Relaxed point defects in Sc3GaO6 (Ia-3)

Each is one defect in a periodic cell, named by the atoms that it adds and removes. Nearby atoms may have rearranged, and its site needn't be the most stable one. Unless it was free, the lattice is the bulk crystal's, which may come from another functional.

One O vacancy (Ga8O47Sc24, charge +1, atomic moments summing to 0.5 μB), loosely relaxed in r2SCAN:
79
Lattice="0 0 -9.6995 0 9.6995 0 9.6995 0 0" pbc="T T T"
Sc 4.851 2.429 -9.323
Sc 9.695 7.275 -9.339
O 6.392 3.676 -8.595
O 1.538 6.02 -8.611
O 8.16 8.534 -8.604
O 3.307 1.168 -8.507
O 8.618 1.547 -8.527
O 1.065 3.318 -8.54
O 5.936 6.395 -8.535
O 3.765 8.136 -8.544
O 3.658 3.769 -8.162
O 6.021 1.084 -8.147
O 8.52 5.946 -8.147
O 1.181 8.61 -8.146
Ga 7.28 2.415 -7.278
Ga 2.341 2.466 -7.336
Sc 0.346 4.871 -7.271
Sc 5.198 4.854 -7.281
Ga 2.414 7.269 -7.285
Ga 7.285 7.263 -7.276
Sc 4.536 9.608 -7.336
Sc 9.343 9.696 -7.276
O 1.231 1.1 -6.379
O 8.507 3.755 -6.397
O 3.671 5.973 -6.405
O 6.047 8.581 -6.406
O 5.88 3.245 -6.024
O 1.094 6.411 -6.019
O 8.62 8.151 -6.018
O 3.338 8.594 -5.955
O 8.173 1.167 -5.94
O 1.531 3.692 -5.941
O 6.387 5.997 -5.943
Sc 9.697 2.43 -5.2
Sc 4.86 7.276 -5.208
Sc 7.274 4.481 -4.855
Sc 2.423 5.224 -4.85
Sc 2.394 0.318 -4.82
Sc 7.289 9.331 -4.85
Sc 9.688 7.262 -4.48
Sc 4.906 2.443 -4.423
O 3.311 3.668 -3.773
O 8.144 6.01 -3.768
O 1.555 8.524 -3.759
O 6.429 1.172 -3.738
O 1.088 1.541 -3.664
O 8.602 3.296 -3.677
O 3.757 6.403 -3.683
O 5.953 8.148 -3.682
O 3.699 1.071 -3.398
O 6.015 3.75 -3.298
O 1.171 5.942 -3.3
O 8.537 8.602 -3.298
Ga 2.413 2.436 -2.437
Ga 7.294 2.413 -2.407
Sc 4.472 4.857 -2.422
Sc 9.329 4.85 -2.426
Ga 2.425 7.271 -2.419
Ga 7.28 7.272 -2.425
Sc 0.36 9.693 -2.411
Sc 5.227 9.688 -2.43
O 1.165 3.758 -1.558
O 6.017 5.933 -1.558
O 3.679 8.622 -1.553
O 8.539 1.083 -1.539
O 5.936 1.546 -1.166
O 3.751 3.287 -1.176
O 8.605 6.397 -1.171
O 1.098 8.155 -1.165
O 1.574 1.176 -1.082
O 8.145 3.674 -1.091
O 3.297 6.023 -1.099
O 6.404 8.527 -1.092
Sc 9.693 2.428 -0.375
Sc 4.861 7.267 -0.386
Sc 7.282 0.362 0
Sc 2.413 4.498 -0.018
Sc 7.27 5.211 0.001
Sc 2.42 9.337 -0.001

One Sc vacancy (Ga8O48Sc23, charge -3), loosely relaxed in r2SCAN:
79
Lattice="0 0 -9.6995 0 9.6995 0 9.6995 0 0" pbc="T T T"
Sc 2.42 4.475 -9.694
Sc 2.4 9.32 -9.66
Sc 7.338 0.367 -9.586
Sc 4.867 2.419 -9.332
Sc 9.675 7.375 -9.241
O 8.041 8.441 -8.669
O 3.308 1.179 -8.617
O 8.457 1.793 -8.634
O 6.355 3.708 -8.623
O 1.565 5.982 -8.606
O 3.83 8.164 -8.551
O 1.102 3.3 -8.538
O 5.939 6.383 -8.536
O 8.546 5.902 -8.172
O 1.272 8.549 -8.192
O 5.983 1.09 -8.139
O 3.67 3.743 -8.14
Sc 4.474 0 -7.279
Ga 2.406 2.399 -7.273
Ga 7.298 2.398 -7.265
Sc 5.212 4.85 -7.279
Sc 0.384 4.85 -7.278
Ga 2.407 7.3 -7.286
Ga 7.298 7.304 -7.293
O 1.272 1.15 -6.365
O 8.546 3.798 -6.384
O 3.67 5.956 -6.416
O 5.983 8.611 -6.418
O 3.831 1.535 -6.006
O 5.939 3.316 -6.021
O 1.103 6.4 -6.019
O 8.04 1.26 -5.889
O 1.564 3.718 -5.949
O 6.354 5.992 -5.934
O 8.457 7.907 -5.923
O 3.307 8.521 -5.941
Sc 9.676 2.325 -5.316
Sc 4.866 7.281 -5.225
Sc 7.339 9.333 -4.971
Sc 2.399 0.38 -4.897
Sc 7.294 4.474 -4.857
Sc 2.42 5.226 -4.863
Sc 4.873 2.408 -4.474
Sc 9.677 7.286 -4.514
O 3.306 3.682 -3.761
O 1.563 8.53 -3.764
O 6.395 1.158 -3.737
O 1.075 1.547 -3.682
O 8.62 3.289 -3.685
O 8.143 6.001 -3.737
O 3.767 6.396 -3.683
O 5.963 8.153 -3.705
O 3.679 1.103 -3.29
O 6.024 3.756 -3.297
O 1.177 5.942 -3.303
O 8.548 8.629 -3.311
Sc 0.381 0 -2.429
Sc 5.244 0 -2.429
Ga 2.415 2.413 -2.43
Ga 7.298 2.399 -2.427
Sc 4.487 4.85 -2.428
Sc 9.332 4.85 -2.429
Ga 2.415 7.287 -2.427
Ga 7.299 7.301 -2.432
O 1.177 3.759 -1.554
O 6.024 5.945 -1.561
O 3.679 8.597 -1.567
O 8.547 1.072 -1.549
O 5.963 1.547 -1.153
O 3.767 3.305 -1.174
O 8.62 6.411 -1.174
O 1.076 8.153 -1.176
O 1.561 1.171 -1.092
O 8.143 3.7 -1.122
O 3.305 6.018 -1.097
O 6.395 8.542 -1.121
Sc 4.873 7.293 -0.384
Sc 9.675 2.415 -0.344
Sc 7.294 5.228 0

One Sc vacancy (Ga8O48Sc23, charge -2, atomic moments summing to 0.9 μB), loosely relaxed in r2SCAN:
79
Lattice="0 0 -9.6995 0 9.6995 0 9.6995 0 0" pbc="T T T"
Sc 2.423 9.349 -9.693
Sc 7.337 0.38 -9.594
Sc 4.872 2.427 -9.344
Sc 9.646 7.362 -9.256
O 8.057 8.453 -8.66
O 3.306 1.182 -8.625
O 8.464 1.794 -8.631
O 6.354 3.71 -8.629
O 1.56 6.028 -8.603
O 1.104 3.322 -8.544
O 5.942 6.398 -8.528
O 3.79 8.159 -8.541
O 3.674 3.761 -8.158
O 8.543 5.9 -8.173
O 5.978 1.092 -8.144
O 1.27 8.565 -8.14
Sc 4.478 0 -7.278
Ga 2.43 2.428 -7.31
Ga 7.293 2.403 -7.277
Sc 0.372 4.851 -7.278
Sc 5.22 4.85 -7.279
Ga 7.294 7.301 -7.288
Ga 2.432 7.272 -7.247
O 1.265 1.137 -6.415
O 8.543 3.797 -6.383
O 3.674 5.939 -6.399
O 5.979 8.608 -6.416
O 3.787 1.54 -6.015
O 5.943 3.3 -6.031
O 1.559 3.673 -5.952
O 1.105 6.379 -6.013
O 8.053 1.247 -5.896
O 6.354 5.989 -5.929
O 8.462 7.904 -5.925
O 3.306 8.518 -5.931
Sc 9.649 2.34 -5.299
Sc 4.871 7.272 -5.214
Sc 7.336 9.313 -4.961
Sc 2.422 0.351 -4.862
Sc 7.288 4.478 -4.855
Sc 2.419 5.206 -4.848
Sc 4.874 2.407 -4.484
Sc 9.674 7.273 -4.507
O 6.403 1.158 -3.753
O 3.31 3.671 -3.764
O 1.083 1.538 -3.708
O 8.622 3.285 -3.689
O 8.14 5.999 -3.732
O 3.76 6.392 -3.679
O 5.965 8.151 -3.698
O 1.564 8.523 -3.75
O 3.684 1.091 -3.299
O 6.022 3.753 -3.303
O 1.177 5.939 -3.298
O 8.55 8.621 -3.308
Sc 0.373 0.001 -2.428
Sc 5.255 0.001 -2.43
Ga 2.417 2.419 -2.437
Ga 7.297 2.402 -2.432
Sc 9.331 4.85 -2.429
Sc 4.493 4.85 -2.428
Ga 2.416 7.281 -2.419
Ga 7.296 7.298 -2.425
O 8.549 1.079 -1.551
O 1.178 3.762 -1.56
O 6.021 5.946 -1.555
O 3.683 8.611 -1.557
O 5.966 1.55 -1.162
O 3.76 3.309 -1.178
O 8.621 6.415 -1.169
O 1.563 1.177 -1.106
O 8.139 3.701 -1.128
O 3.308 6.029 -1.095
O 1.082 8.161 -1.149
O 6.4 8.543 -1.109
Sc 4.875 7.296 -0.376
Sc 9.673 2.427 -0.349
Sc 2.419 4.495 -0.009
Sc 7.288 5.223 -0.004

One interstitial O atom (Ga8O49Sc24, charge -2), loosely relaxed in r2SCAN:
81
Lattice="0 0 -9.6995 0 9.6995 0 9.6995 0 0" pbc="T T T"
Sc 7.289 5.229 -9.683
Sc 2.274 9.34 -9.652
Sc 4.853 2.388 -9.341
Sc 9.655 7.423 -9.341
O 3.267 1.155 -8.601
O 6.342 3.703 -8.626
O 1.535 5.986 -8.628
O 8.474 1.745 -8.494
O 1.099 3.263 -8.542
O 5.904 6.381 -8.518
O 3.735 8.149 -8.527
O 7.954 8.493 -8.471
O 5.987 1.071 -8.162
O 3.668 3.744 -8.149
O 8.528 5.966 -8.148
O 1.206 8.473 -7.952
Sc 9.342 0.045 -7.424
Ga 2.419 2.417 -7.281
Ga 7.223 2.447 -7.27
Sc 0.359 4.85 -7.311
Sc 5.191 4.852 -7.294
Sc 4.471 9.684 -7.285
Ga 2.431 7.223 -7.25
Ga 7.251 7.27 -7.222
O 1.157 1.097 -6.433
O 8.52 3.796 -6.382
O 3.671 5.934 -6.384
O 5.997 8.625 -6.34
O 8.15 1.171 -5.966
O 3.747 1.55 -6.031
O 5.937 3.314 -6.029
O 1.551 3.667 -5.953
O 1.075 6.34 -5.996
O 8.63 8.163 -5.985
O 6.385 6.029 -5.934
O 3.317 8.518 -5.9
Sc 9.685 2.411 -5.229
Sc 4.847 7.294 -5.19
Sc 7.296 4.507 -4.853
Sc 7.312 9.341 -4.851
Sc 2.39 0.357 -4.847
Sc 2.407 5.189 -4.845
Sc 4.855 2.404 -4.508
Sc 0.018 7.286 -4.469
O 6.384 1.179 -3.798
O 3.317 3.668 -3.764
O 1.072 1.533 -3.712
O 8.628 3.358 -3.702
O 8.151 6.031 -3.746
O 3.766 6.383 -3.669
O 5.956 8.147 -3.667
O 1.553 8.526 -3.732
O 3.705 1.072 -3.358
O 6.031 3.763 -3.314
O 1.183 5.901 -3.316
O 8.545 8.601 -3.265
Ga 2.451 2.427 -2.475
Sc 5.232 0.014 -2.413
Ga 7.271 2.475 -2.448
Sc 4.511 4.845 -2.404
Sc 9.344 4.847 -2.388
Ga 2.48 7.251 -2.428
Ga 7.284 7.281 -2.417
Sc 0.359 9.652 -2.273
O 8.496 1.226 -1.747
O 1.174 3.731 -1.549
O 6.034 5.953 -1.55
O 3.716 8.626 -1.536
O 1.748 1.204 -1.225
O 5.968 1.549 -1.171
O 3.798 3.315 -1.18
O 8.604 6.433 -1.156
O 1.229 7.951 -1.204
O 8.167 3.712 -1.07
O 3.361 5.994 -1.071
O 6.436 8.542 -1.097
Sc 0.047 2.274 -0.358
Sc 4.849 7.309 -0.357
Sc 7.43 0.356 -0.047
Sc 2.413 4.469 -0.014
O 0 9.698 -0.001

One interstitial O atom (Ga8O49Sc24, charge -1, atomic moments summing to 0.9 μB), loosely relaxed in r2SCAN:
81
Lattice="0 0 -9.6995 0 9.6995 0 9.6995 0 0" pbc="T T T"
Sc 7.273 5.223 -9.687
Sc 2.313 9.339 -9.679
Sc 4.852 2.394 -9.339
Sc 9.66 7.335 -9.349
O 3.267 1.155 -8.606
O 6.344 3.703 -8.623
O 1.533 5.995 -8.627
O 8.483 1.739 -8.484
O 1.105 3.28 -8.534
O 5.914 6.397 -8.516
O 3.715 8.143 -8.532
O 8.012 8.492 -8.489
O 5.99 1.068 -8.164
O 3.672 3.744 -8.149
O 8.523 5.949 -8.147
O 1.159 8.512 -8.031
Sc 9.307 0.055 -7.35
Ga 2.425 2.418 -7.277
Ga 7.226 2.455 -7.264
Sc 0.358 4.846 -7.294
Sc 5.194 4.855 -7.289
Ga 2.427 7.232 -7.27
Sc 4.471 9.684 -7.29
Ga 7.256 7.263 -7.224
O 1.155 1.096 -6.43
O 8.523 3.798 -6.369
O 3.671 5.939 -6.395
O 6.001 8.62 -6.355
O 3.755 1.545 -6.031
O 5.937 3.312 -6.025
O 1.084 6.368 -6.016
O 8.621 8.166 -5.987
O 8.144 1.178 -5.944
O 1.551 3.669 -5.949
O 6.385 6.027 -5.93
O 3.298 8.517 -5.929
Sc 9.688 2.42 -5.219
Sc 4.843 7.293 -5.199
Sc 2.406 0.36 -4.856
Sc 2.414 5.194 -4.854
Sc 7.288 4.503 -4.844
Sc 7.297 9.337 -4.841
Sc 4.86 2.405 -4.499
Sc 0.015 7.277 -4.478
O 6.404 1.18 -3.769
O 3.317 3.67 -3.768
O 1.559 8.519 -3.754
O 1.082 1.531 -3.71
O 8.618 3.33 -3.682
O 8.152 6.028 -3.749
O 3.766 6.385 -3.673
O 5.947 8.153 -3.667
O 3.702 1.077 -3.343
O 6.032 3.758 -3.303
O 1.18 5.9 -3.328
O 8.547 8.601 -3.268
Ga 2.446 2.434 -2.474
Sc 5.232 0.013 -2.408
Ga 7.276 2.466 -2.428
Sc 4.508 4.842 -2.41
Sc 9.344 4.851 -2.404
Ga 2.477 7.242 -2.434
Ga 7.277 7.28 -2.421
Sc 0.396 9.641 -2.348
O 8.543 1.186 -1.668
O 1.179 3.748 -1.551
O 6.03 5.953 -1.549
O 3.712 8.63 -1.533
O 1.69 1.205 -1.209
O 5.987 1.555 -1.166
O 3.788 3.301 -1.182
O 8.597 6.417 -1.164
O 1.22 7.958 -1.213
O 8.169 3.703 -1.071
O 3.358 5.994 -1.075
O 6.435 8.542 -1.092
Sc 4.85 7.303 -0.359
Sc 0.042 2.362 -0.349
Sc 7.39 0.358 -0.019
Sc 2.429 4.475 -0.011
O 0 9.698 -0.001

One interstitial Sc atom (Ga8O48Sc25, charge +3), loosely relaxed in r2SCAN:
81
Lattice="0 0 -9.6995 0 9.6995 0 9.6995 0 0" pbc="T T T"
Sc 4.89 2.421 -9.373
Sc 9.684 7.286 -9.355
O 3.313 1.118 -8.649
O 8.829 1.413 -8.604
O 1.079 3.299 -8.558
O 6.442 3.659 -8.605
O 1.545 6.062 -8.603
O 3.744 8.096 -8.554
O 8.073 8.474 -8.574
O 5.942 6.384 -8.542
Sc 1.291 1.277 -8.416
O 1.1 8.818 -8.283
O 6.069 1.095 -8.158
O 3.721 3.8 -8.162
O 8.531 5.935 -8.157
Sc 0.328 4.889 -7.273
Sc 5.279 4.879 -7.276
Ga 2.479 7.218 -7.268
Ga 7.223 7.227 -7.272
Sc 4.504 9.657 -7.3
Ga 7.221 2.43 -7.223
Sc 9.125 9.504 -7.155
Ga 2.82 2.842 -6.873
O 1.126 1.058 -6.393
O 8.53 3.72 -6.413
O 3.693 5.901 -6.393
O 5.998 8.599 -6.399
O 8.1 1.144 -5.959
O 3.793 1.546 -5.992
O 5.907 3.305 -6.009
O 1.097 6.438 -6.038
O 8.518 8.044 -5.959
O 3.288 8.529 -5.978
O 1.534 3.718 -5.891
O 6.396 6.016 -5.939
Sc 9.656 2.398 -5.195
Sc 4.851 7.267 -5.21
Sc 2.424 0.327 -4.813
Sc 7.269 4.489 -4.85
Sc 2.425 5.275 -4.817
Sc 7.229 9.302 -4.804
Sc 9.693 7.271 -4.466
Sc 4.881 2.422 -4.428
O 6.387 1.157 -3.763
O 3.309 3.69 -3.795
O 8.139 6.022 -3.764
O 1.544 8.528 -3.764
O 8.601 3.3 -3.701
O 3.763 6.392 -3.682
O 5.938 8.133 -3.676
O 1.098 1.543 -3.634
O 3.664 1.093 -3.266
O 6.018 3.758 -3.307
O 1.161 5.938 -3.312
O 8.534 8.608 -3.285
Ga 7.229 2.426 -2.478
Ga 2.435 2.475 -2.48
Sc 9.307 4.894 -2.471
Ga 2.432 7.221 -2.472
Sc 4.494 4.847 -2.433
Ga 7.276 7.272 -2.427
Sc 0.35 9.679 -2.41
Sc 5.236 9.69 -2.429
O 3.746 8.513 -1.656
O 8.479 1.125 -1.63
O 1.148 3.74 -1.593
O 6.029 5.934 -1.565
O 5.939 1.54 -1.172
O 3.726 3.284 -1.172
O 8.049 3.737 -1.183
O 8.611 6.412 -1.17
O 1.129 8.068 -1.224
O 3.305 5.995 -1.1
O 6.419 8.53 -1.092
O 1.42 1.094 -0.878
Sc 9.509 2.539 -0.574
Sc 4.901 7.226 -0.396
Sc 2.55 9.119 -0.196
Sc 7.293 0.344 -0.019
Sc 2.406 4.502 -0.043
Sc 7.275 5.231 -0.009

One interstitial Sc atom (Ga8O48Sc25, charge +2, atomic moments summing to 0.8 μB), loosely relaxed in r2SCAN:
81
Lattice="0 0 -9.6995 0 9.6995 0 9.6995 0 0" pbc="T T T"
Sc 4.884 2.412 -9.384
Sc 9.691 7.302 -9.346
O 3.42 1.026 -8.776
O 0.925 3.416 -8.672
O 8.835 1.43 -8.578
O 6.451 3.663 -8.605
O 1.547 6.083 -8.599
O 3.744 8.055 -8.55
O 8.08 8.474 -8.592
O 5.949 6.383 -8.549
Sc 1.391 1.386 -8.312
O 1.124 8.83 -8.268
O 6.087 1.099 -8.155
O 3.726 3.829 -8.199
O 8.525 5.946 -8.152
Sc 0.317 4.879 -7.287
Sc 5.279 4.881 -7.286
Ga 2.465 7.231 -7.267
Ga 7.231 7.231 -7.278
Sc 4.515 9.651 -7.325
Ga 7.235 2.431 -7.237
Sc 9.138 9.531 -7.17
Ga 2.867 2.865 -6.834
O 8.522 3.717 -6.406
O 3.69 5.889 -6.385
O 6.002 8.588 -6.411
O 1.029 0.921 -6.282
O 8.058 1.148 -5.959
O 3.832 1.5 -5.977
O 5.894 3.313 -6.013
O 1.097 6.444 -6.035
O 8.514 8.05 -5.969
O 3.295 8.518 -5.98
O 1.503 3.721 -5.869
O 6.397 6.015 -5.941
Sc 9.654 2.372 -5.186
Sc 4.848 7.262 -5.217
Sc 7.266 4.482 -4.854
Sc 2.415 0.314 -4.819
Sc 2.417 5.274 -4.817
Sc 7.225 9.302 -4.812
Sc 9.693 7.283 -4.473
Sc 4.886 2.412 -4.425
O 6.388 1.15 -3.753
O 3.318 3.686 -3.809
O 8.136 6.023 -3.77
O 1.55 8.521 -3.753
O 8.592 3.288 -3.699
O 3.761 6.393 -3.684
O 5.933 8.131 -3.676
O 1.104 1.543 -3.615
O 3.667 1.093 -3.255
O 6.019 3.757 -3.305
O 1.154 5.946 -3.315
O 8.533 8.612 -3.288
Ga 7.234 2.42 -2.471
Ga 2.438 2.461 -2.467
Sc 9.307 4.886 -2.477
Ga 2.426 7.227 -2.468
Sc 4.486 4.844 -2.437
Ga 7.278 7.273 -2.425
Sc 0.356 9.687 -2.396
Sc 5.23 9.688 -2.416
O 8.479 1.107 -1.621
O 1.153 3.739 -1.643
O 6.027 5.929 -1.567
O 3.734 8.51 -1.648
O 5.949 1.545 -1.177
O 3.723 3.292 -1.18
O 8.054 3.729 -1.189
O 8.616 6.41 -1.169
O 1.111 8.076 -1.224
O 3.292 5.999 -1.111
O 6.415 8.529 -1.087
O 1.434 1.12 -0.867
Sc 9.535 2.529 -0.564
Sc 4.891 7.221 -0.397
Sc 2.533 9.134 -0.167
Sc 7.306 0.352 -0.012
Sc 2.377 4.512 -0.048
Sc 7.287 5.226 -0.01

One interstitial Ga atom (Ga9O48Sc24, charge +3), loosely relaxed in r2SCAN:
81
Lattice="0 0 -9.6995 0 9.6995 0 9.6995 0 0" pbc="T T T"
Sc 4.882 2.426 -9.361
Sc 9.683 7.294 -9.354
O 3.214 1.148 -8.589
O 8.889 1.39 -8.606
O 6.44 3.653 -8.603
O 1.546 6.056 -8.603
O 8.079 8.479 -8.568
Ga 1.252 1.244 -8.452
O 1.124 3.206 -8.542
O 5.941 6.382 -8.534
O 3.74 8.106 -8.544
O 1.096 8.887 -8.313
O 6.06 1.094 -8.157
O 3.718 3.791 -8.156
O 8.539 5.933 -8.156
Sc 0.34 4.877 -7.272
Sc 5.265 4.869 -7.27
Ga 2.499 7.203 -7.26
Ga 7.23 7.231 -7.265
Sc 4.491 9.664 -7.28
Ga 7.209 2.438 -7.206
Sc 9.149 9.528 -7.159
Ga 2.72 2.723 -6.981
O 1.151 1.112 -6.489
O 8.531 3.728 -6.418
O 3.7 5.91 -6.389
O 5.995 8.607 -6.391
O 8.108 1.155 -5.964
O 3.791 1.545 -5.989
O 5.917 3.308 -6.003
O 1.1 6.434 -6.045
O 8.53 8.059 -5.96
O 3.283 8.528 -5.97
O 1.545 3.712 -5.905
O 6.397 6.019 -5.936
Sc 9.667 2.418 -5.209
Sc 4.857 7.267 -5.2
Sc 2.428 0.338 -4.822
Sc 7.272 4.498 -4.844
Sc 2.432 5.258 -4.825
Sc 7.236 9.31 -4.804
Sc 0.001 7.272 -4.467
Sc 4.872 2.428 -4.439
O 6.385 1.164 -3.764
O 3.31 3.694 -3.782
O 8.144 6.028 -3.758
O 1.546 8.535 -3.767
O 8.61 3.307 -3.705
O 3.766 6.392 -3.679
O 5.945 8.139 -3.671
O 1.097 1.542 -3.644
O 3.657 1.094 -3.264
O 6.022 3.761 -3.306
O 1.168 5.937 -3.315
O 8.54 8.611 -3.28
Ga 7.234 2.432 -2.472
Ga 2.439 2.488 -2.487
Sc 9.314 4.895 -2.466
Ga 2.437 7.227 -2.468
Sc 4.501 4.853 -2.43
Ga 7.279 7.274 -2.424
Sc 0.349 9.678 -2.408
Sc 5.236 9.696 -2.427
O 8.484 1.131 -1.622
O 1.158 3.738 -1.588
O 6.033 5.94 -1.559
O 3.744 8.524 -1.639
O 5.936 1.541 -1.164
O 3.732 3.28 -1.17
O 8.063 3.738 -1.173
O 8.616 6.418 -1.163
O 1.135 8.076 -1.22
O 3.311 5.992 -1.091
O 6.423 8.535 -1.087
O 1.401 1.099 -0.824
Sc 9.532 2.538 -0.553
Sc 4.9 7.231 -0.388
Sc 2.545 9.146 -0.172
Sc 7.297 0.345 -0.02
Sc 2.423 4.489 -0.034
Sc 7.277 5.232 -0.003

One interstitial Ga atom (Ga9O48Sc24, charge +1), loosely relaxed in r2SCAN:
81
Lattice="0 0 -9.6995 0 9.6995 0 9.6995 0 0" pbc="T T T"
Sc 4.859 2.431 -9.362
Sc 9.694 7.235 -9.324
O 3.253 1.185 -8.577
O 6.351 3.703 -8.631
O 1.52 5.935 -8.625
O 3.76 8.142 -8.556
O 8.129 8.523 -8.628
O 8.435 1.669 -8.529
O 1.135 3.243 -8.504
O 5.951 6.422 -8.535
Ga 1.327 1.31 -8.374
O 5.941 1.074 -8.18
O 3.714 3.81 -8.144
O 8.514 5.927 -8.145
O 1.174 8.43 -8.033
Ga 7.228 2.451 -7.282
Sc 0.34 4.856 -7.267
Sc 5.26 4.902 -7.282
Ga 7.26 7.26 -7.273
Sc 9.214 9.626 -7.29
Sc 4.482 9.651 -7.293
Ga 2.421 7.224 -7.249
Ga 2.761 2.767 -6.941
O 1.186 1.119 -6.447
O 8.527 3.765 -6.384
O 3.671 5.932 -6.393
O 6.017 8.605 -6.407
O 3.806 1.561 -5.994
O 5.935 3.306 -6.031
O 1.071 6.348 -5.996
O 8.576 8.1 -6.014
O 8.142 1.144 -5.945
O 1.558 3.707 -5.888
O 6.398 6.025 -5.932
O 3.318 8.524 -5.935
Sc 9.652 2.405 -5.22
Sc 4.855 7.281 -5.206
Sc 2.434 0.337 -4.845
Sc 7.284 4.492 -4.846
Sc 2.419 5.256 -4.797
Sc 7.274 9.316 -4.841
Sc 9.688 7.26 -4.484
Sc 4.904 2.416 -4.444
O 6.426 1.164 -3.751
O 1.078 1.518 -3.762
O 3.309 3.668 -3.767
O 8.146 6.015 -3.755
O 1.558 8.509 -3.773
O 8.608 3.292 -3.685
O 3.77 6.394 -3.675
O 5.947 8.142 -3.684
O 3.708 1.067 -3.353
O 6.028 3.765 -3.304
O 1.167 5.946 -3.276
O 8.533 8.596 -3.307
Ga 2.454 2.416 -2.475
Sc 0.379 9.689 -2.463
Ga 7.265 2.426 -2.44
Sc 4.496 4.851 -2.418
Sc 9.32 4.855 -2.426
Ga 2.429 7.256 -2.44
Ga 7.281 7.277 -2.421
Sc 5.218 9.684 -2.439
O 8.529 1.071 -1.571
O 1.147 3.754 -1.553
O 6.019 5.943 -1.557
O 3.689 8.571 -1.601
O 1.672 1.168 -1.269
O 5.931 1.553 -1.189
O 3.769 3.313 -1.175
O 8.599 6.391 -1.169
O 1.075 8.125 -1.176
O 8.104 3.683 -1.124
O 3.296 6.013 -1.094
O 6.395 8.53 -1.103
Sc 9.633 2.404 -0.481
Sc 4.862 7.27 -0.383
Sc 2.413 9.211 -0.076
Sc 7.24 0.375 -0.009
Sc 2.41 4.478 -0.048
Sc 7.264 5.213 -0.014

One interstitial Ga atom (Ga9O48Sc24, charge +2, atomic moments summing to 0.8 μB), loosely relaxed in r2SCAN:
81
Lattice="0 0 -9.6995 0 9.6995 0 9.6995 0 0" pbc="T T T"
Sc 4.884 2.414 -9.387
Sc 9.691 7.313 -9.347
O 3.418 1.031 -8.77
O 0.93 3.414 -8.668
O 8.909 1.408 -8.577
O 6.448 3.662 -8.599
O 1.55 6.095 -8.597
O 8.086 8.478 -8.586
O 5.944 6.379 -8.543
O 3.743 8.057 -8.541
Ga 1.374 1.373 -8.33
O 1.128 8.896 -8.284
O 6.101 1.102 -8.153
O 3.706 3.797 -8.186
O 8.527 5.95 -8.152
Sc 0.316 4.88 -7.284
Sc 5.263 4.872 -7.283
Ga 2.488 7.216 -7.258
Ga 7.234 7.234 -7.273
Sc 4.512 9.653 -7.316
Ga 7.218 2.441 -7.212
Sc 9.163 9.553 -7.173
Ga 2.771 2.767 -6.931
O 8.52 3.724 -6.404
O 3.694 5.892 -6.384
O 6.004 8.593 -6.404
O 1.036 0.928 -6.286
O 8.061 1.156 -5.961
O 3.801 1.513 -5.998
O 5.895 3.315 -6.008
O 1.102 6.442 -6.036
O 8.523 8.059 -5.97
O 3.298 8.516 -5.973
O 1.516 3.701 -5.901
O 6.395 6.012 -5.942
Sc 9.657 2.382 -5.19
Sc 4.854 7.262 -5.212
Sc 2.418 0.312 -4.819
Sc 7.266 4.487 -4.848
Sc 2.419 5.26 -4.827
Sc 7.233 9.306 -4.811
Sc 9.698 7.284 -4.472
Sc 4.876 2.415 -4.44
O 6.383 1.155 -3.758
O 3.319 3.691 -3.809
O 8.139 6.026 -3.764
O 8.596 3.295 -3.698
O 3.76 6.392 -3.687
O 5.939 8.134 -3.672
O 1.55 8.523 -3.748
O 1.106 1.545 -3.601
O 3.666 1.099 -3.257
O 6.016 3.756 -3.307
O 1.16 5.941 -3.319
O 8.539 8.616 -3.282
Ga 7.237 2.424 -2.467
Ga 2.447 2.488 -2.488
Sc 9.31 4.887 -2.47
Ga 2.43 7.232 -2.465
Sc 4.492 4.851 -2.437
Ga 7.28 7.276 -2.422
Sc 0.354 9.686 -2.382
Sc 5.229 9.693 -2.414
O 8.481 1.113 -1.617
O 1.162 3.736 -1.642
O 6.03 5.935 -1.564
O 3.732 8.52 -1.639
O 5.953 1.544 -1.175
O 3.73 3.294 -1.184
O 8.062 3.728 -1.18
O 8.621 6.414 -1.163
O 1.117 8.081 -1.22
O 3.299 6 -1.107
O 6.419 8.535 -1.081
O 1.411 1.119 -0.789
Sc 9.557 2.526 -0.541
Sc 4.891 7.229 -0.392
Sc 2.529 9.156 -0.143
Sc 7.319 0.35 -0.011
Sc 2.387 4.508 -0.046
Sc 7.288 5.226 -0.005
